Relaxed crystal structures

MnCo3Ga4 (Im-3m), relaxed in OFR2:
{"group": "Im-3m", "cell": {"a": 5.713}, "sites": [["Mn", "2a", 0, 0, 0], ["Co", "6b", 0, 0.5, 0.5], ["Ga", "8c", 0.25, 0.25, 0.25]]}

MnNi2Ga4 (R-3m), relaxed in r2SCAN:
{"group": "R-3m", "cell": {"a": 4.097, "c": 19.751}, "sites": [["Mn", "3a", 0, 0, 0], ["Ni", "6c", 0, 0, 0.2549], ["Ga", "6c", 0, 0, 0.1319], ["Ga", "6c", 0, 0, 0.3865]]}
